Relaxed structures: Pmc21 ScAlN2(010) [wurtzite (10-10)] on Fd-3m Si(100)

5 cells of ScAlN2(010) on 6 of Si(100), with [201] along [01-3]; the film is strained by +4.4% and +3.4% in the plane and −3.8% along its normal. The learned potential PET-MAD placed the film on the substrate, for up to three pairs of terminations. DFT then relaxed up to 6 Å on each side of the interface, with the rest of the substrate held and the rest of the film rigid, and the same atoms of each slab alone.

The interface (40 Al, 12 H, 80 N, 40 Sc and 102 Si atoms), relaxed in r2SCAN+rVV10:
274
Lattice="3.8403 7.6806 0 -7.6806 7.6806 0 0 0 60.48" pbc="T T F"
H -1.917 5.5 7.628
H 1.923 5.5 7.628
H -5.758 9.34 7.628
H -1.917 9.34 7.628
H 1.923 9.34 7.628
H -1.917 13.18 7.628
H -1.926 3.691 8.778
H -5.766 7.531 8.778
H -1.926 7.531 8.778
H 1.915 7.531 8.778
H -5.766 11.371 8.778
H -1.926 11.371 8.778
Si -1.92 2.223 9.001
Si -5.761 6.063 9.001
Si -1.92 6.063 9.001
Si 1.92 6.063 9.001
Si -5.761 9.904 9.001
Si -1.92 9.904 9.001
Si -0.001 1.896 10.293
Si -3.842 5.736 10.293
Si -0.001 5.736 10.293
Si -3.842 9.576 10.293
Si -0.001 9.576 10.293
Si -3.842 13.416 10.293
Si 0 3.818 11.649
Si -3.84 7.658 11.649
Si 0 7.658 11.649
Si -3.84 11.499 11.649
Si 0 11.499 11.649
Si -3.84 15.339 11.649
Si -1.921 3.842 13.005
Si 1.92 3.842 13.005
Si -5.761 7.683 13.005
Si -1.921 7.683 13.005
Si 1.92 7.683 13.005
Si -1.921 11.523 13.005
Si -1.92 1.92 14.36
Si -5.76 5.76 14.36
Si -1.92 5.76 14.36
Si 1.92 5.76 14.36
Si -5.76 9.601 14.36
Si -1.92 9.601 14.36
Si 0 1.92 15.717
Si -3.84 5.76 15.717
Si 0 5.76 15.717
Si -3.84 9.601 15.717
Si 0 9.601 15.717
Si -3.84 13.441 15.717
Si 0 0 17.075
Si -3.84 3.84 17.075
Si 0 3.84 17.075
Si -3.84 7.681 17.075
Si 0 7.681 17.075
Si -3.84 11.521 17.075
Si -1.92 3.84 18.433
Si 1.92 3.84 18.433
Si -5.76 7.681 18.433
Si -1.92 7.681 18.433
Si 1.92 7.681 18.433
Si -1.92 11.521 18.433
Si -1.92 1.92 19.791
Si -5.76 5.76 19.791
Si -1.92 5.76 19.791
Si 1.92 5.76 19.791
Si -5.76 9.601 19.791
Si -1.92 9.601 19.791
Si 0 1.92 21.148
Si -3.84 5.76 21.148
Si 0 5.76 21.148
Si -3.84 9.601 21.148
Si 0 9.601 21.148
Si -3.84 13.441 21.148
Si 0 0 22.506
Si -3.84 3.84 22.506
Si 0 3.84 22.506
Si -3.84 7.681 22.506
Si 0 7.681 22.506
Si -3.84 11.521 22.506
Si -1.92 3.84 23.864
Si 1.92 3.84 23.864
Si -5.76 7.681 23.864
Si -1.92 7.681 23.864
Si 1.92 7.681 23.864
Si -1.92 11.521 23.864
Si -1.92 1.92 25.222
Si -5.76 5.76 25.222
Si -1.92 5.76 25.222
Si 1.92 5.76 25.222
Si -5.76 9.601 25.222
Si -1.92 9.601 25.222
Si -3.844 9.538 26.518
Si -3.827 13.565 26.534
Si 0.014 1.959 26.621
Si -3.849 5.693 26.583
Si 0.001 5.785 26.611
Si 0.012 9.539 26.609
Si -3.826 11.556 27.663
Si -3.955 7.621 27.902
Si 0.031 0.063 28.031
Si -3.724 3.76 27.972
Si -0.033 3.899 28.015
Si -0.001 7.653 28.062
Si -1.955 11.439 29.019
Si -5.633 11.654 29.084
Si -2.08 7.57 29.239
Si 1.968 7.747 29.419
Si -5.743 7.737 29.547
Si -1.875 3.772 29.564
Si 2.832 5.766 30.275
Si -2.515 9.593 30.297
Si -4.947 9.966 30.533
Si -0.712 1.795 30.625
Si -5.387 5.415 30.581
Si -2.935 5.84 30.697
Sc 1.214 5.918 32.31
N -5.046 10.438 32.253
N -2.061 12.658 32.276
Sc -3.269 14.499 32.293
Sc -1.652 3.786 32.375
Sc -0.785 9.649 32.387
N -0.703 1.805 32.456
N -2.878 6.292 32.45
Sc -3.901 8.377 32.472
N 0.183 7.8 32.642
Al -3.429 11.238 33.114
Al -6.536 9.703 33.237
Al -4.253 5.131 33.295
N -3.423 3.43 33.37
N -0.35 5.009 33.372
Al -1.208 6.708 33.383
N -5.755 7.986 33.386
Al 1.873 8.348 33.4
N 2.724 6.67 33.458
N -2.532 9.585 33.466
N -3.781 11.9 34.868
N 0.852 2.682 34.975
N -4.553 5.734 35.035
Al 0.002 4.373 35.099
N -1.506 7.293 35.126
Al -5.42 7.422 35.131
N 1.603 8.899 35.148
Al -4.623 13.588 35.107
Al -2.31 8.998 35.209
Al 0.737 10.562 35.163
Sc -0.396 1.369 36.04
N -1.746 4.055 35.993
N 1.326 5.546 35.989
Sc 0.353 7.497 36.037
N -4.097 8.65 35.99
N -1.007 10.218 36.024
Sc -5.033 10.61 35.981
Sc -2.007 12.13 36.007
N -3.3 14.752 36.011
Sc -2.748 5.956 36.057
N -0.605 1.724 38.105
Sc -1.582 3.674 38.073
Sc 1.49 5.21 38.073
N -2.909 6.332 38.105
N 0.163 7.869 38.105
Sc -3.887 8.283 38.073
Sc -0.814 9.819 38.073
N -5.213 10.941 38.105
N -2.141 12.477 38.105
Sc -3.119 14.427 38.073
Al -4.239 5.144 38.962
Al -1.167 6.68 38.962
Al 1.906 8.216 38.962
Al -6.543 9.752 38.962
Al -3.471 11.288 38.962
N -3.393 3.456 39.069
N -0.321 4.992 39.069
N 2.751 6.529 39.069
N -5.698 8.065 39.069
N -2.625 9.601 39.069
N 0.83 2.689 40.709
N -4.546 5.762 40.709
N -1.474 7.298 40.709
N 1.598 8.834 40.709
N -3.778 11.906 40.709
Al -0.014 4.376 40.817
Al -5.391 7.448 40.817
Al -2.319 8.985 40.817
Al 0.754 10.521 40.817
Al -4.623 13.593 40.817
Sc -0.43 1.37 41.706
N -1.758 4.03 41.674
N 1.315 5.566 41.674
Sc -2.734 5.979 41.706
Sc 0.338 7.515 41.706
N -4.062 8.638 41.674
N -0.99 10.174 41.674
Sc -5.039 10.587 41.706
Sc -1.966 12.123 41.706
N -3.294 14.783 41.674
N -0.605 1.724 43.795
Sc -1.582 3.674 43.763
Sc 1.49 5.21 43.763
N -2.909 6.332 43.795
N 0.163 7.869 43.795
Sc -3.887 8.283 43.763
Sc -0.814 9.819 43.763
N -5.213 10.941 43.795
N -2.141 12.477 43.795
Sc -3.119 14.427 43.763
Al -4.239 5.144 44.652
Al -1.167 6.68 44.652
Al 1.906 8.216 44.652
Al -6.543 9.752 44.652
Al -3.471 11.288 44.652
N -3.393 3.456 44.759
N -0.321 4.992 44.759
N 2.751 6.529 44.759
N -5.698 8.065 44.759
N -2.625 9.601 44.759
N 0.83 2.689 46.399
N -4.546 5.762 46.399
N -1.474 7.298 46.399
N 1.598 8.834 46.399
N -3.778 11.906 46.399
Al -0.014 4.376 46.507
Al -5.391 7.448 46.507
Al -2.319 8.985 46.507
Al 0.754 10.521 46.507
Al -4.623 13.593 46.507
Sc -0.43 1.37 47.396
N -1.758 4.03 47.364
N 1.315 5.566 47.364
Sc -2.734 5.979 47.396
Sc 0.338 7.515 47.396
N -4.062 8.638 47.364
N -0.99 10.174 47.364
Sc -5.039 10.587 47.396
Sc -1.966 12.123 47.396
N -3.294 14.783 47.364
Sc -1.583 3.681 49.448
Sc 1.49 5.217 49.448
Sc -3.887 8.289 49.448
Sc -0.814 9.825 49.448
Sc -3.119 14.433 49.448
N -0.61 1.732 49.484
N -2.914 6.34 49.484
N 0.159 7.876 49.484
N -5.218 10.948 49.484
N -2.146 12.485 49.484
Al -4.242 5.153 50.303
Al -1.169 6.689 50.303
Al 1.903 8.226 50.303
Al -6.546 9.762 50.303
Al -3.474 11.298 50.303
N -3.4 3.474 50.403
N -0.328 5.01 50.403
N 2.744 6.546 50.403
N -5.705 8.082 50.403
N -2.632 9.619 50.403
N 0.822 2.707 52.078
N -4.554 5.779 52.078
N -1.482 7.316 52.078
N 1.59 8.852 52.078
N -3.786 11.924 52.078
Al -0.042 4.434 52.199
Al -5.418 7.507 52.199
Al -2.346 9.043 52.199
Al 0.727 10.579 52.199
Al -4.65 13.651 52.199
Sc -0.405 1.32 52.941
N -1.808 4.126 52.929
N 1.264 5.662 52.929
Sc -2.709 5.929 52.941
N -7.184 7.198 52.929
Sc 0.363 7.465 52.941
N -4.112 8.734 52.929
N -1.04 10.271 52.929
Sc -5.014 10.537 52.941
Sc -1.941 12.073 52.941

The strained slab of Pmc21 ScAlN2(010) [wurtzite (10-10)] alone (40 Al, 80 N and 40 Sc atoms), relaxed in r2SCAN+rVV10:
160
Lattice="3.8403 7.6806 0 -7.6806 7.6806 0 0 0 33.6" pbc="T T F"
N -0.568 1.829 6.603
Sc -1.47 3.633 6.564
Sc 1.602 5.169 6.564
N -2.873 6.437 6.603
N 0.2 7.974 6.603
Sc -3.775 8.241 6.564
Sc -0.702 9.777 6.564
N -5.177 11.046 6.603
N -2.104 12.582 6.603
Sc -3.007 14.386 6.564
Al -4.174 5.2 7.334
Al -1.102 6.736 7.334
Al 1.97 8.273 7.334
Al -6.478 9.809 7.334
Al -3.406 11.345 7.334
N -3.309 3.469 7.444
N -0.236 5.005 7.444
N 2.836 6.541 7.444
N -5.613 8.077 7.444
N -2.541 9.613 7.444
N 0.917 2.698 9.133
N -4.459 5.771 9.133
N -1.387 7.307 9.133
N 1.685 8.843 9.133
N -3.691 11.915 9.133
Al 0.076 4.381 9.224
Al -5.301 7.453 9.224
Al -2.228 8.989 9.224
Al 0.844 10.525 9.224
Al -4.533 13.597 9.224
Sc -0.344 1.379 10.089
N -1.675 4.042 10.053
N 1.397 5.578 10.053
Sc -2.648 5.988 10.089
N -7.051 7.114 10.053
Sc 0.424 7.524 10.089
N -3.979 8.65 10.053
N -0.907 10.186 10.053
Sc -4.952 10.596 10.089
Sc -1.88 12.132 10.089
Sc -1.495 3.68 12.139
Sc 1.577 5.217 12.139
Sc -3.799 8.289 12.139
Sc -0.727 9.825 12.139
Sc -3.031 14.433 12.139
N -0.518 1.73 12.171
N -2.822 6.339 12.171
N 0.25 7.875 12.171
N -5.126 10.947 12.171
N -2.054 12.483 12.171
Al -4.151 5.15 13.028
Al -1.079 6.686 13.028
Al 1.993 8.222 13.028
Al -6.456 9.758 13.028
Al -3.383 11.294 13.028
N -3.306 3.462 13.135
N -0.234 4.998 13.135
N 2.838 6.535 13.135
N -5.61 8.071 13.135
N -2.538 9.607 13.135
N 0.918 2.696 14.775
N -4.459 5.768 14.775
N -1.387 7.304 14.775
N 1.686 8.84 14.775
N -3.691 11.912 14.775
Al 0.073 4.382 14.883
Al -5.303 7.455 14.883
Al -2.231 8.991 14.883
Al 0.841 10.527 14.883
Al -4.535 13.599 14.883
N -1.67 4.036 15.74
N 1.402 5.572 15.74
N -7.046 7.108 15.74
N -3.974 8.644 15.74
N -0.902 10.181 15.74
Sc -0.343 1.377 15.772
Sc -2.647 5.985 15.772
Sc 0.425 7.521 15.772
Sc -4.951 10.593 15.772
Sc -1.879 12.129 15.772
Sc -1.495 3.68 17.828
Sc 1.577 5.217 17.828
Sc -3.799 8.289 17.828
Sc -0.727 9.825 17.828
Sc -3.031 14.433 17.828
N -0.518 1.73 17.861
N -2.822 6.339 17.861
N 0.25 7.875 17.861
N -5.126 10.947 17.861
N -2.054 12.483 17.861
Al -4.151 5.15 18.718
Al -1.079 6.686 18.718
Al 1.993 8.222 18.718
Al -6.456 9.758 18.718
Al -3.383 11.294 18.718
N -3.306 3.462 18.825
N -0.234 4.998 18.825
N 2.838 6.535 18.825
N -5.61 8.071 18.825
N -2.538 9.607 18.825
N 0.918 2.696 20.465
N -4.459 5.768 20.465
N -1.387 7.304 20.465
N 1.686 8.84 20.465
N -3.691 11.912 20.465
Al 0.073 4.382 20.572
Al -5.303 7.455 20.572
Al -2.231 8.991 20.572
Al 0.841 10.527 20.572
Al -4.535 13.599 20.572
N -1.67 4.036 21.43
N 1.402 5.572 21.43
N -7.046 7.108 21.43
N -3.974 8.644 21.43
N -0.902 10.181 21.43
Sc -0.343 1.377 21.462
Sc -2.647 5.985 21.462
Sc 0.425 7.521 21.462
Sc -4.951 10.593 21.462
Sc -1.879 12.129 21.462
N -0.522 1.738 23.55
Sc -1.495 3.687 23.514
Sc 1.577 5.223 23.514
N -2.826 6.346 23.55
N 0.246 7.882 23.55
Sc -3.799 8.295 23.514
Sc -0.727 9.831 23.514
N -5.13 10.954 23.55
N -2.058 12.491 23.55
Sc -3.031 14.44 23.514
Al -4.154 5.159 24.369
Al -1.082 6.696 24.369
Al 1.99 8.232 24.369
Al -6.458 9.768 24.369
Al -3.386 11.304 24.369
N -3.313 3.48 24.468
N -0.241 5.017 24.468
N 2.832 6.553 24.468
N -5.617 8.089 24.468
N -2.545 9.625 24.468
N 0.909 2.713 26.144
N -4.467 5.786 26.144
N -1.395 7.322 26.144
N 1.677 8.858 26.144
N -3.699 11.93 26.144
Al 0.046 4.441 26.265
Al -5.331 7.513 26.265
Al -2.258 9.049 26.265
Al 0.814 10.585 26.265
Al -4.563 13.657 26.265
Sc -0.318 1.327 27.007
N -1.721 4.132 26.995
N 1.352 5.668 26.995
Sc -2.622 5.935 27.007
N -7.097 7.205 26.995
Sc 0.45 7.471 27.007
N -4.025 8.741 26.995
N -0.953 10.277 26.995
Sc -4.926 10.543 27.007
Sc -1.854 12.079 27.007
